Relaxed point defects in HfTiO4 (P2/c)

Each is one defect in a periodic cell, named by the atoms that it adds and removes. Nearby atoms may have rearranged, and its site needn't be the most stable one. Unless it was free, the lattice is the bulk crystal's, which may come from another functional.

O in place of one Hf atom (Hf15O65Ti16, charge -5, atomic moments summing to 0.9 μB), loosely relaxed in r2SCAN:
96
Lattice="9.5355 -5.5336 -0.1617 -9.5355 -5.5336 0.1617 0.3476 -5.5336 -10.0743" pbc="T T T"
O -0.61 -6.186 -9.874
O -5.445 -11.561 -9.738
O -0.953 -14.473 -9.646
O -0.656 -11.683 -9.641
O -5.502 -8.891 -9.593
O -0.941 -8.886 -9.568
O 3.928 -8.757 -9.586
Ti 0.222 -15.709 -8.868
Ti 5.095 -10.159 -8.908
Hf 2.77 -7.138 -8.879
Hf -2.093 -12.826 -8.765
Ti 0.349 -10.124 -8.81
Ti -4.463 -10.038 -8.712
Hf -1.997 -7.15 -8.711
O 1.485 -14.452 -8.219
O 5.843 -11.804 -8.158
O 1.558 -8.782 -8.183
O 6.422 -8.987 -8.109
O -3.153 -8.907 -7.952
O 1.337 -6.093 -7.91
O -3.471 -11.696 -7.849
O -1.277 -5.409 -7.663
O 1.434 -11.222 -7.586
O -0.876 -10.497 -7.251
O 4.042 -10.424 -7.292
O -5.654 -10.516 -7.203
O -0.99 -13.175 -7.065
O 3.725 -7.677 -7.141
O -0.924 -7.746 -7.035
O -5.811 -7.785 -6.814
O 0.336 -4.234 -6.59
Hf 2.477 -9.452 -6.492
Hf 7.643 -9.45 -6.432
Ti 5.033 -6.545 -6.413
Ti 0.275 -6.357 -6.357
Ti 0.251 -11.903 -6.292
Ti -4.683 -6.555 -6.329
Hf -7.101 -9.331 -6.249
Hf -2.106 -9.298 -6.238
O 6.322 -7.705 -5.676
O 1.411 -7.747 -5.64
O 1.46 -13.183 -5.49
O -3.256 -7.617 -5.501
O -3.506 -10.477 -5.375
O 6.108 -10.441 -5.446
O 1.228 -10.458 -5.256
O 1.64 -5.316 -5.022
O -0.907 -5.92 -4.853
O 4.081 -6.227 -4.779
O -0.923 -11.542 -4.726
O 3.604 -8.941 -4.735
O -5.638 -6.119 -4.627
O -5.912 -8.972 -4.503
O -1.086 -8.815 -4.504
O -1.034 -3.333 -4.475
Ti 4.895 -10.047 -3.981
Hf 2.449 -7.126 -3.976
Hf 7.308 -7.224 -3.942
Ti -4.602 -10.087 -3.812
Hf -2.248 -7.091 -3.81
Ti 0.163 -10.024 -3.729
Ti 0.215 -4.581 -3.659
Hf -6.959 -7.29 -3.634
O 1.43 -8.865 -3.063
O 6.131 -8.846 -3.117
O -3.385 -8.832 -3.044
O 1.198 -11.649 -2.891
O 6.047 -5.995 -2.917
O 1.469 -3.429 -2.927
O 1.096 -6.149 -2.778
O -3.603 -6.042 -2.788
O 3.847 -4.9 -2.444
O -0.897 -10.415 -2.173
O 3.567 -7.564 -2.2
O -1.001 -4.895 -2.217
O -1.26 -7.596 -2.066
O -5.725 -4.873 -2.148
O -1.147 -2.098 -2.067
O -5.888 -7.679 -1.929
Ti 4.811 -6.393 -1.386
Hf -2.355 -9.296 -1.333
Ti 0.166 -0.964 -1.301
Hf 2.484 -9.178 -1.229
Ti 0.078 -6.524 -1.163
Ti -4.701 -6.369 -1.22
Hf -2.345 -3.714 -1.212
Hf 2.611 -3.94 -1.148
O 1.214 -7.726 -0.609
O 6.106 -7.577 -0.592
O -3.458 -7.629 -0.45
O 1.414 -2.132 -0.536
O 0.999 -4.881 -0.353
O 5.944 -4.899 -0.41
O 1.138 -10.483 -0.328
O -3.627 -4.918 -0.247
O 3.619 -5.652 -0.112

O in place of one Ti atom (Hf16O65Ti15, charge +2, atomic moments summing to 1.7 μB), loosely relaxed in r2SCAN:
96
Lattice="9.5355 -5.5336 -0.1617 -9.5355 -5.5336 0.1617 0.3476 -5.5336 -10.0743" pbc="T T T"
O 4.092 -11.512 -9.921
O -0.62 -6.204 -9.864
O -0.702 -11.621 -9.803
O -5.485 -11.593 -9.711
O 3.837 -8.838 -9.667
O -0.935 -8.907 -9.56
O -0.614 -14.33 -9.467
O -5.762 -8.821 -9.458
Hf 2.647 -12.531 -9.029
Hf 2.562 -7.166 -9.008
Ti 5.102 -10.028 -8.912
O 0.306 -15.047 -8.817
Ti 0.287 -10.119 -8.829
Ti -4.469 -9.98 -8.706
Hf -1.946 -7.116 -8.702
Hf -2.067 -12.563 -8.634
O 6.381 -8.844 -8.19
O 1.189 -14.26 -8.144
O 1.483 -8.845 -8.087
O -3.216 -8.847 -7.957
O 6.064 -11.6 -7.949
O -3.525 -11.559 -7.775
O 1.338 -11.558 -7.802
O 1.492 -6.003 -7.611
O -0.956 -10.644 -7.36
O 3.958 -10.45 -7.366
O -1.104 -5.316 -7.298
O 3.632 -7.593 -7.222
O -5.579 -10.394 -7.141
O -5.971 -7.625 -7.081
O -1.013 -13.276 -7.032
O -0.984 -7.786 -7.005
Hf 7.305 -9.385 -6.433
Hf 2.564 -9.324 -6.406
Ti 4.89 -6.489 -6.397
Ti 0.233 -12.008 -6.258
Hf -2.191 -9.422 -6.261
Ti -4.65 -6.519 -6.254
Hf -7.008 -9.36 -6.203
Ti 0.167 -6.528 -6.158
O 6.167 -7.722 -5.675
O 1.454 -13.213 -5.53
O -3.368 -7.724 -5.485
O 1.465 -7.662 -5.487
O 5.989 -10.539 -5.43
O 1.181 -10.429 -5.396
O 1.123 -4.892 -5.371
O -3.533 -10.552 -5.247
O 3.85 -6.132 -4.808
O -0.916 -11.623 -4.728
O 3.643 -8.934 -4.669
O -5.684 -6.141 -4.667
O -0.916 -6.118 -4.658
O -1.164 -3.408 -4.567
O -5.918 -8.969 -4.546
O -1.158 -8.941 -4.528
Hf 7.241 -7.262 -3.97
Ti 4.878 -10.108 -3.88
Ti 0.156 -10.107 -3.765
Hf -2.316 -7.278 -3.79
Ti -4.674 -10.139 -3.735
Hf 2.551 -7.273 -3.743
Ti 0.116 -4.529 -3.736
Hf -7 -7.27 -3.612
O 6.114 -8.921 -3.09
O 1.425 -8.94 -2.992
O 1.429 -3.418 -3.01
O 1.162 -11.65 -2.892
O -3.405 -8.946 -2.906
O 5.982 -6.091 -2.895
O 1.158 -6.104 -2.833
O -3.588 -6.119 -2.731
O 3.796 -5.019 -2.354
O -0.858 -10.434 -2.109
O 3.625 -7.728 -2.059
O -5.726 -4.996 -2.134
O -0.937 -4.918 -2.144
O -1.223 -2.166 -2.101
O -1.224 -7.691 -2.033
O -5.901 -7.729 -1.931
Ti 4.911 -6.498 -1.353
Hf -2.341 -9.353 -1.277
Hf 2.476 -9.41 -1.267
Ti 0.013 -6.502 -1.305
Hf 2.471 -3.925 -1.27
Ti 0.016 -1.035 -1.285
Ti -4.636 -6.519 -1.189
Hf -2.357 -3.793 -1.193
O 1.244 -2.348 -0.58
O 1.258 -7.77 -0.536
O 6.119 -7.632 -0.516
O 5.906 -4.929 -0.377
O -3.332 -7.652 -0.34
O 1.212 -5.147 -0.188
O -3.705 -4.94 -0.191
O -8.023 -5.386 -0.014

O in place of one Ti atom (Hf16O65Ti15, charge -2), loosely relaxed in r2SCAN:
96
Lattice="9.5355 -5.5336 -0.1617 -9.5355 -5.5336 0.1617 0.3476 -5.5336 -10.0743" pbc="T T T"
O 4.023 -11.504 -9.945
O -0.754 -6.149 -9.881
O -0.698 -11.584 -9.797
O -5.325 -11.662 -9.61
O 3.819 -8.836 -9.638
O -0.75 -14.221 -9.51
O -5.729 -8.864 -9.473
O -0.923 -8.867 -9.535
Hf 2.618 -12.582 -9.006
Hf 2.552 -7.023 -8.997
Ti 5.069 -10.04 -8.896
O 0.275 -15.017 -8.834
Ti 0.303 -10.075 -8.825
Ti -4.438 -10.04 -8.727
Hf -2.001 -12.601 -8.627
Hf -1.955 -7.074 -8.585
O 1.322 -14.191 -8.17
O 6.35 -8.878 -8.15
O 1.506 -8.804 -8.099
O 5.913 -11.676 -8.027
O -3.181 -8.863 -7.968
O 1.347 -11.536 -7.815
O -3.427 -11.544 -7.711
O 1.494 -5.943 -7.629
O -0.93 -10.674 -7.386
O 3.931 -10.434 -7.321
O -5.545 -10.403 -7.157
O 3.679 -7.59 -7.218
O -1.206 -5.408 -7.186
O -5.978 -7.645 -7.076
O -1.008 -13.297 -6.996
O -0.917 -7.877 -7.001
Hf 7.365 -9.457 -6.464
Hf 2.555 -9.247 -6.401
Ti 4.925 -6.497 -6.381
Ti 0.249 -12.027 -6.275
Hf -2.165 -9.461 -6.291
Hf -7.096 -9.431 -6.348
Ti -4.666 -6.525 -6.263
Ti 0.228 -6.43 -6.332
O 6.167 -7.721 -5.65
O 1.441 -13.236 -5.543
O -3.358 -7.723 -5.515
O 1.472 -7.665 -5.467
O 5.976 -10.544 -5.448
O 1.171 -10.421 -5.441
O 1.112 -4.88 -5.359
O -3.536 -10.525 -5.235
O -0.936 -11.631 -4.769
O 3.863 -6.157 -4.791
O -5.947 -9.017 -4.588
O 3.647 -8.966 -4.646
O -5.685 -6.186 -4.635
O -0.865 -6.153 -4.598
O -1.169 -3.434 -4.552
O -1.171 -8.986 -4.533
Hf 7.253 -7.271 -3.957
Ti 4.893 -10.156 -3.866
Ti 0.177 -10.148 -3.785
Hf -2.287 -7.307 -3.815
Hf 2.532 -7.286 -3.764
Ti -4.67 -10.112 -3.726
Ti 0.085 -4.59 -3.73
Hf -7.012 -7.355 -3.628
O 6.128 -8.95 -3.092
O 1.122 -11.706 -2.995
O 1.426 -8.974 -2.997
O 1.423 -3.458 -2.989
O -3.379 -8.971 -2.867
O 5.94 -6.134 -2.924
O -3.602 -6.167 -2.764
O 1.173 -6.116 -2.808
O 3.8 -4.965 -2.332
O -0.861 -10.412 -2.13
O -1.209 -7.665 -2.056
O 3.633 -7.702 -2.077
O -5.708 -4.983 -2.102
O -0.934 -4.892 -2.105
O -1.221 -2.129 -2.1
O -5.923 -7.708 -1.909
Ti 4.884 -6.481 -1.351
Ti 0.01 -6.497 -1.29
Hf 2.44 -9.439 -1.243
Hf -2.27 -9.332 -1.166
Hf 2.464 -3.9 -1.227
Hf -2.321 -3.691 -1.178
Ti 0.036 -0.916 -1.19
Ti -4.641 -6.498 -1.146
O 1.278 -7.745 -0.568
O 6.107 -7.587 -0.492
O 1.217 -2.325 -0.532
O 5.851 -4.87 -0.398
O -3.32 -7.622 -0.332
O -8.07 -5.385 -0.21
O 1.182 -5.116 -0.188
O -3.67 -4.897 -0.238

O in place of one Ti atom (Hf16O65Ti15, charge -4), loosely relaxed in r2SCAN:
96
Lattice="9.5355 -5.5336 -0.1617 -9.5355 -5.5336 0.1617 0.3476 -5.5336 -10.0743" pbc="T T T"
O 8.724 -11.626 -10.095
O 3.987 -11.616 -9.878
O -0.477 -14.142 -9.819
O -0.77 -11.501 -9.806
O 3.747 -8.881 -9.67
O -5.318 -11.691 -9.625
O -5.636 -8.92 -9.504
O -0.893 -8.819 -9.518
O -1.588 -14.764 -9.067
Hf 2.579 -7.075 -9.012
Ti 4.969 -10.088 -8.902
Hf 2.646 -12.834 -8.797
Hf -1.993 -12.748 -8.775
Ti 0.313 -10.08 -8.806
Ti -4.371 -10.081 -8.736
Hf -1.925 -7.062 -8.596
O 1.544 -8.869 -8.081
O 1.687 -14.366 -8.028
O 5.975 -11.646 -8.011
O -3.149 -8.872 -7.971
O 6.063 -8.867 -8.011
O 1.309 -11.631 -7.881
O -3.341 -11.593 -7.768
O 1.426 -6.138 -7.7
O -0.825 -10.577 -7.29
O 3.883 -10.489 -7.299
O -5.487 -10.454 -7.178
O 3.697 -7.601 -7.212
O -1.151 -5.386 -7.13
O -1.013 -13.264 -7.03
O -0.909 -7.853 -7.003
O -5.752 -7.679 -6.943
Hf 7.363 -9.409 -6.536
Hf 2.591 -9.228 -6.36
Ti 4.977 -6.501 -6.42
Ti 0.251 -12.039 -6.293
Hf -6.978 -9.417 -6.276
Hf -2.137 -9.427 -6.278
Ti 0.255 -6.435 -6.339
Ti -4.56 -6.471 -6.217
O 6.198 -7.684 -5.615
O 1.483 -13.212 -5.525
O -3.277 -7.687 -5.491
O 1.233 -10.45 -5.433
O 6.005 -10.474 -5.443
O 1.497 -7.676 -5.429
O 1.161 -4.918 -5.361
O -3.511 -10.506 -5.246
O -0.898 -11.654 -4.756
O 3.873 -6.124 -4.843
O 3.685 -8.926 -4.622
O -0.843 -6.173 -4.563
O -5.642 -6.14 -4.61
O -1.166 -3.438 -4.589
O -5.856 -8.956 -4.475
O -1.126 -8.986 -4.535
Ti 4.925 -10.127 -3.852
Hf 7.277 -7.265 -3.926
Ti 0.209 -10.143 -3.792
Hf 2.57 -7.218 -3.753
Ti 0.065 -4.605 -3.773
Ti -4.614 -10.124 -3.686
Hf -2.248 -7.323 -3.749
Hf -6.986 -7.314 -3.641
O 6.164 -8.948 -3.063
O 1.153 -11.68 -2.967
O 1.431 -8.948 -2.995
O 1.402 -3.427 -3.032
O -3.345 -8.993 -2.86
O 5.93 -6.159 -2.916
O -3.605 -6.159 -2.788
O 1.185 -6.095 -2.778
O 3.744 -5.023 -2.355
O -0.875 -10.437 -2.188
O -1.167 -7.664 -2.056
O 3.631 -7.72 -2.086
O -5.72 -4.972 -2.106
O -0.948 -4.899 -2.146
O -1.189 -2.141 -2.089
O -5.944 -7.705 -1.903
Ti 4.853 -6.485 -1.28
Hf 2.411 -3.9 -1.302
Hf 2.442 -9.398 -1.239
Ti -4.677 -6.478 -1.176
Ti 0.049 -6.486 -1.249
Hf -2.267 -3.708 -1.153
Ti 0.049 -0.865 -1.19
Hf -2.227 -9.375 -1.08
O 1.336 -7.689 -0.536
O 6.122 -7.592 -0.481
O 5.705 -4.876 -0.453
O 1.21 -2.281 -0.55
O -3.384 -7.632 -0.425
O 1.078 -4.999 -0.272
O -3.667 -4.895 -0.274
O -8.103 -5.323 -0.199

O in place of one Ti atom (Hf16O65Ti15, charge -6), loosely relaxed in r2SCAN:
96
Lattice="9.5355 -5.5336 -0.1617 -9.5355 -5.5336 0.1617 0.3476 -5.5336 -10.0743" pbc="T T T"
O 8.632 -11.51 -10.142
O 4.029 -11.652 -9.773
O -0.764 -11.541 -9.76
O 3.763 -8.909 -9.661
O -1.029 -14.308 -9.504
O -5.209 -11.771 -9.505
O -5.727 -8.99 -9.521
O -0.922 -8.826 -9.492
Hf 2.584 -7.084 -8.991
Ti 5.021 -10.085 -8.92
Hf 2.644 -12.898 -8.772
Hf -2.055 -12.807 -8.817
Ti 0.338 -10.066 -8.783
Ti -4.433 -10.091 -8.735
Hf -2.002 -7.078 -8.701
O 6.237 -8.852 -8.097
O 6.033 -11.619 -7.958
O 1.562 -8.879 -8.05
O -3.201 -8.839 -7.982
O 1.688 -14.384 -7.939
O 1.347 -11.611 -7.895
O 1.354 -6.194 -7.718
O -3.297 -11.493 -7.645
O 3.958 -10.402 -7.26
O -0.75 -10.459 -7.242
O -5.513 -10.418 -7.151
O 3.741 -7.58 -7.179
O -1.028 -13.183 -7.031
O -1.026 -7.736 -7.021
O -1.079 -5.149 -7.047
O -5.737 -7.631 -6.908
Hf 7.35 -9.273 -6.414
Ti 4.985 -6.458 -6.37
Ti 0.186 -6.37 -6.365
Ti 0.266 -11.994 -6.29
Hf -2.188 -9.408 -6.301
Hf 2.571 -9.231 -6.292
Hf -6.952 -9.391 -6.171
Ti -4.543 -6.398 -6.189
O 1.502 -13.19 -5.503
O 1.497 -7.634 -5.474
O 6.233 -7.592 -5.529
O 1.247 -10.451 -5.37
O 6.004 -10.424 -5.395
O -3.3 -7.654 -5.445
O 1.161 -4.909 -5.324
O -3.531 -10.436 -5.183
O 3.801 -6.029 -4.852
O -0.868 -11.649 -4.826
O 3.74 -8.855 -4.622
O -5.656 -6.074 -4.597
O -1.152 -8.976 -4.527
O -0.871 -6.173 -4.527
O -1.133 -3.369 -4.503
O -5.861 -8.893 -4.397
Ti 4.891 -10.081 -3.771
Hf 2.524 -7.214 -3.774
Hf 7.349 -7.133 -3.769
Ti 0.06 -4.606 -3.758
Hf -2.271 -7.337 -3.702
Ti 0.066 -10.161 -3.635
Ti -4.621 -10.116 -3.614
Hf -6.983 -7.249 -3.636
O 1.509 -8.914 -3.171
O 6.162 -8.927 -3.014
O 5.692 -6.256 -2.95
O 1.382 -3.411 -3.037
O 1.108 -11.711 -2.924
O -3.348 -9.013 -2.824
O -3.632 -6.149 -2.765
O 1.176 -6.086 -2.75
O -1.467 -10.978 -2.595
O 3.739 -4.965 -2.234
O -0.984 -4.961 -2.133
O -5.789 -4.94 -2.086
O -1.191 -7.688 -1.993
O 3.511 -7.703 -2.019
O -1.135 -2.261 -1.99
O -6.013 -7.657 -1.866
O 0.105 -9.855 -1.539
Hf 2.173 -9.435 -1.269
Ti 4.752 -6.512 -1.276
Hf 2.346 -3.828 -1.292
Ti 0.023 -6.474 -1.218
Ti 0.054 -0.783 -1.194
Hf -2.04 -9.517 -1.076
Ti -4.686 -6.485 -1.131
Hf -2.27 -3.752 -1.146
O -3.465 -7.679 -0.459
O 1.264 -7.685 -0.462
O 6.078 -7.625 -0.502
O 1.145 -2.307 -0.499
O 5.803 -4.905 -0.385
O 1.069 -4.997 -0.273
O -3.675 -4.924 -0.248
O -7.903 -5.525 -0.033

O in place of one Ti atom (Hf16O65Ti15, charge +1, atomic moments summing to 0.8 μB), loosely relaxed in r2SCAN:
96
Lattice="9.5355 -5.5336 -0.1617 -9.5355 -5.5336 0.1617 0.3476 -5.5336 -10.0743" pbc="T T T"
O 4.063 -11.488 -9.938
O -0.659 -6.194 -9.875
O -0.696 -11.626 -9.783
O -5.501 -11.591 -9.705
O -0.937 -8.904 -9.566
O 3.849 -8.826 -9.63
O -0.639 -14.322 -9.51
O -5.745 -8.818 -9.444
Hf 2.653 -12.527 -9.023
Ti 5.095 -10.032 -8.896
Hf 2.526 -7.079 -8.91
O 0.281 -15.043 -8.842
Ti 0.288 -10.099 -8.82
Ti -4.448 -10.003 -8.713
Hf -1.959 -7.115 -8.683
Hf -2.063 -12.596 -8.646
O 1.169 -14.243 -8.166
O 6.389 -8.868 -8.171
O 1.483 -8.815 -8.059
O 6.018 -11.64 -7.973
O -3.195 -8.868 -7.963
O -3.503 -11.582 -7.783
O 1.333 -11.559 -7.812
O 1.519 -5.907 -7.567
O -0.937 -10.627 -7.351
O 3.944 -10.472 -7.352
O -1.128 -5.324 -7.289
O 3.679 -7.624 -7.198
O -5.535 -10.412 -7.142
O -5.988 -7.656 -7.085
O -1.02 -13.282 -7.033
O -0.968 -7.766 -7.008
Hf 7.311 -9.385 -6.399
Hf 2.574 -9.319 -6.387
Ti 4.916 -6.498 -6.394
Ti 0.235 -12.014 -6.265
Hf -7.07 -9.455 -6.294
Hf -2.169 -9.411 -6.252
Ti -4.674 -6.546 -6.266
Ti 0.298 -6.483 -6.264
O 6.184 -7.728 -5.659
O 1.428 -13.255 -5.566
O -3.361 -7.724 -5.492
O 1.47 -7.696 -5.456
O 1.196 -10.454 -5.398
O 5.98 -10.548 -5.434
O 1.146 -4.911 -5.311
O -3.518 -10.548 -5.246
O 3.868 -6.153 -4.803
O -0.916 -11.623 -4.733
O 3.65 -8.95 -4.651
O -5.686 -6.173 -4.658
O -0.904 -6.093 -4.695
O -5.957 -9.014 -4.597
O -1.145 -8.942 -4.518
O -1.159 -3.392 -4.544
Hf 7.249 -7.241 -3.955
Ti 4.885 -10.13 -3.876
Ti -4.698 -10.122 -3.758
Ti 0.176 -10.125 -3.763
Hf -2.277 -7.249 -3.821
Hf -7.027 -7.331 -3.65
Hf 2.539 -7.27 -3.746
Ti 0.098 -4.553 -3.718
O 6.114 -8.921 -3.098
O 1.439 -8.954 -2.984
O 1.415 -3.437 -2.975
O 1.155 -11.685 -2.922
O -3.417 -8.934 -2.935
O 5.991 -6.069 -2.881
O 1.143 -6.126 -2.824
O -3.592 -6.134 -2.74
O 3.789 -4.989 -2.352
O -0.854 -10.435 -2.116
O 3.632 -7.711 -2.062
O -5.708 -4.988 -2.122
O -0.958 -4.931 -2.13
O -1.221 -2.163 -2.093
O -1.225 -7.687 -2.037
O -5.911 -7.722 -1.947
Ti 4.906 -6.472 -1.355
Hf -2.361 -9.357 -1.314
Hf 2.505 -9.387 -1.266
Ti 0.004 -6.503 -1.293
Ti 0.02 -1.019 -1.258
Ti -4.65 -6.524 -1.19
Hf 2.486 -3.889 -1.224
Hf -2.366 -3.773 -1.197
O 1.273 -7.753 -0.533
O 6.104 -7.627 -0.52
O 1.264 -2.293 -0.525
O 5.889 -4.91 -0.382
O -3.341 -7.661 -0.349
O 1.19 -5.111 -0.189
O -3.704 -4.942 -0.206
O -8.055 -5.338 -0.066

O in place of one Ti atom (Hf16O65Ti15, charge -1, atomic moments summing to 0.9 μB), loosely relaxed in r2SCAN:
96
Lattice="9.5355 -5.5336 -0.1617 -9.5355 -5.5336 0.1617 0.3476 -5.5336 -10.0743" pbc="T T T"
O 4.041 -11.501 -9.938
O -0.743 -6.165 -9.877
O -0.692 -11.629 -9.779
O -5.343 -11.651 -9.623
O 3.835 -8.839 -9.649
O -0.638 -14.318 -9.497
O -5.762 -8.864 -9.458
O -0.922 -8.888 -9.545
Hf 2.655 -12.563 -9.017
Hf 2.562 -7.026 -8.983
O 0.298 -15.057 -8.851
Ti 5.075 -10.03 -8.894
Ti 0.304 -10.086 -8.822
Ti -4.445 -10.027 -8.732
Hf -2.046 -12.591 -8.625
Hf -1.967 -7.074 -8.606
O 1.205 -14.263 -8.168
O 6.381 -8.876 -8.165
O 1.506 -8.821 -8.089
O 5.939 -11.656 -8.005
O -3.193 -8.861 -7.965
O 1.333 -11.582 -7.831
O -3.434 -11.539 -7.715
O 1.51 -5.95 -7.621
O -0.921 -10.644 -7.361
O 3.923 -10.446 -7.34
O -5.539 -10.413 -7.155
O 3.694 -7.609 -7.214
O -1.139 -5.334 -7.212
O -5.987 -7.658 -7.078
O -1.013 -13.289 -7.024
O -0.935 -7.838 -7.011
Hf 7.37 -9.455 -6.45
Hf 2.562 -9.256 -6.391
Ti 4.93 -6.51 -6.377
Ti 0.243 -12.021 -6.276
Hf -7.044 -9.444 -6.282
Hf -2.172 -9.435 -6.282
Ti -4.669 -6.526 -6.26
Ti 0.238 -6.43 -6.331
O 1.439 -13.245 -5.561
O 6.176 -7.718 -5.649
O -3.358 -7.711 -5.505
O 1.471 -7.67 -5.47
O 5.978 -10.545 -5.442
O 1.181 -10.436 -5.431
O 1.142 -4.895 -5.333
O -3.534 -10.526 -5.234
O -0.929 -11.63 -4.76
O 3.852 -6.147 -4.801
O -5.945 -9.007 -4.583
O 3.647 -8.956 -4.639
O -5.691 -6.172 -4.644
O -0.875 -6.131 -4.62
O -1.155 -3.421 -4.551
O -1.168 -8.964 -4.53
Hf 7.262 -7.27 -3.956
Ti 4.893 -10.146 -3.864
Ti 0.164 -10.137 -3.786
Hf -2.284 -7.276 -3.818
Hf 2.52 -7.286 -3.762
Ti -4.685 -10.13 -3.738
Ti 0.093 -4.58 -3.727
Hf -7.023 -7.328 -3.634
O 6.127 -8.937 -3.094
O 1.132 -11.685 -2.97
O 1.414 -8.962 -2.994
O 1.419 -3.437 -2.993
O -3.407 -8.951 -2.903
O 5.959 -6.11 -2.91
O -3.594 -6.151 -2.751
O 1.166 -6.116 -2.803
O 3.796 -4.966 -2.337
O -0.883 -10.424 -2.146
O 3.624 -7.698 -2.074
O -5.707 -4.986 -2.101
O -0.942 -4.909 -2.113
O -1.218 -2.137 -2.093
O -1.216 -7.682 -2.036
O -5.924 -7.701 -1.924
Ti 4.885 -6.492 -1.358
Hf 2.435 -9.442 -1.253
Hf -2.347 -9.349 -1.265
Ti 0.006 -6.496 -1.286
Hf 2.465 -3.882 -1.235
Hf -2.331 -3.708 -1.181
Ti 0.031 -0.924 -1.196
Ti -4.647 -6.505 -1.149
O 1.271 -7.748 -0.538
O 6.096 -7.607 -0.5
O 1.235 -2.298 -0.526
O 5.863 -4.889 -0.391
O -3.314 -7.653 -0.336
O -8.12 -5.327 -0.181
O 1.18 -5.102 -0.202
O -3.663 -4.914 -0.217

O in place of one Ti atom (Hf16O65Ti15, charge -3, atomic moments summing to 0.9 μB), loosely relaxed in r2SCAN:
96
Lattice="9.5355 -5.5336 -0.1617 -9.5355 -5.5336 0.1617 0.3476 -5.5336 -10.0743" pbc="T T T"
O -0.114 -14.731 -10.031
O 4.002 -11.564 -9.872
O -0.8 -6.163 -9.936
O -0.645 -11.757 -9.721
O -5.326 -11.657 -9.609
O 3.788 -8.86 -9.646
O -5.642 -8.894 -9.493
O -0.924 -8.908 -9.549
O -1.242 -14.586 -9.308
Hf 2.58 -7.05 -8.992
Ti 5.007 -10.074 -8.894
Hf 2.643 -12.787 -8.808
Ti 0.321 -10.088 -8.82
Hf -2.136 -12.621 -8.695
Ti -4.407 -10.053 -8.704
Hf -1.97 -7.091 -8.621
O 1.521 -8.847 -8.096
O 6.263 -8.841 -8.126
O 1.639 -14.292 -8.035
O 5.985 -11.636 -7.993
O -3.171 -8.855 -7.944
O 1.377 -11.551 -7.832
O -3.395 -11.517 -7.659
O 1.427 -6.088 -7.691
O -0.862 -10.585 -7.332
O 3.95 -10.427 -7.289
O -5.536 -10.435 -7.159
O 3.696 -7.596 -7.2
O -1.134 -5.306 -7.179
O -1.034 -13.241 -7.06
O -0.94 -7.824 -7.02
O -5.766 -7.647 -6.951
Hf 7.374 -9.387 -6.483
Hf 2.563 -9.25 -6.384
Ti 0.225 -6.406 -6.352
Ti 0.243 -12.042 -6.323
Hf -7.035 -9.386 -6.288
Hf -2.148 -9.432 -6.262
Ti 4.919 -6.486 -6.343
Ti -4.557 -6.472 -6.204
O 6.185 -7.67 -5.605
O 1.459 -13.205 -5.521
O -3.281 -7.676 -5.461
O 1.471 -7.676 -5.463
O 6.007 -10.471 -5.429
O 1.211 -10.444 -5.426
O 1.133 -4.899 -5.356
O -3.532 -10.494 -5.208
O -0.916 -11.633 -4.812
O 3.843 -6.125 -4.786
O 3.652 -8.938 -4.632
O -5.645 -6.136 -4.597
O -0.87 -6.143 -4.584
O -1.151 -3.401 -4.563
O -5.889 -8.957 -4.484
O -1.132 -8.964 -4.529
Ti 4.903 -10.118 -3.856
Hf 7.283 -7.211 -3.917
Ti 0.186 -10.162 -3.808
Hf 2.512 -7.273 -3.771
Ti 0.071 -4.591 -3.752
Ti -4.655 -10.103 -3.685
Hf -2.24 -7.301 -3.735
Hf -6.993 -7.32 -3.644
O 6.138 -8.913 -3.087
O 1.142 -11.697 -2.97
O 1.4 -8.971 -2.975
O 1.403 -3.437 -3.003
O -3.382 -8.954 -2.869
O 5.934 -6.118 -2.879
O -3.588 -6.134 -2.752
O 1.172 -6.108 -2.807
O -0.974 -10.564 -2.29
O 3.78 -4.972 -2.301
O 3.622 -7.699 -2.097
O -5.685 -4.943 -2.08
O -0.976 -4.949 -2.12
O -1.193 -2.187 -2.095
O -1.189 -7.718 -1.991
O -5.949 -7.684 -1.897
Ti 0.056 -6.498 -1.256
Ti 4.827 -6.488 -1.292
Hf 2.43 -3.879 -1.261
Hf -2.28 -9.439 -1.202
Hf 2.449 -9.405 -1.237
Ti -4.659 -6.496 -1.162
Hf -2.327 -3.717 -1.193
Ti 0.047 -0.917 -1.212
O 1.366 -7.676 -0.548
O 6.086 -7.627 -0.493
O 1.218 -2.282 -0.527
O -3.406 -7.657 -0.389
O 5.791 -4.904 -0.397
O 1.068 -5.003 -0.285
O -8.119 -5.325 -0.228
O -3.586 -4.976 -0.168
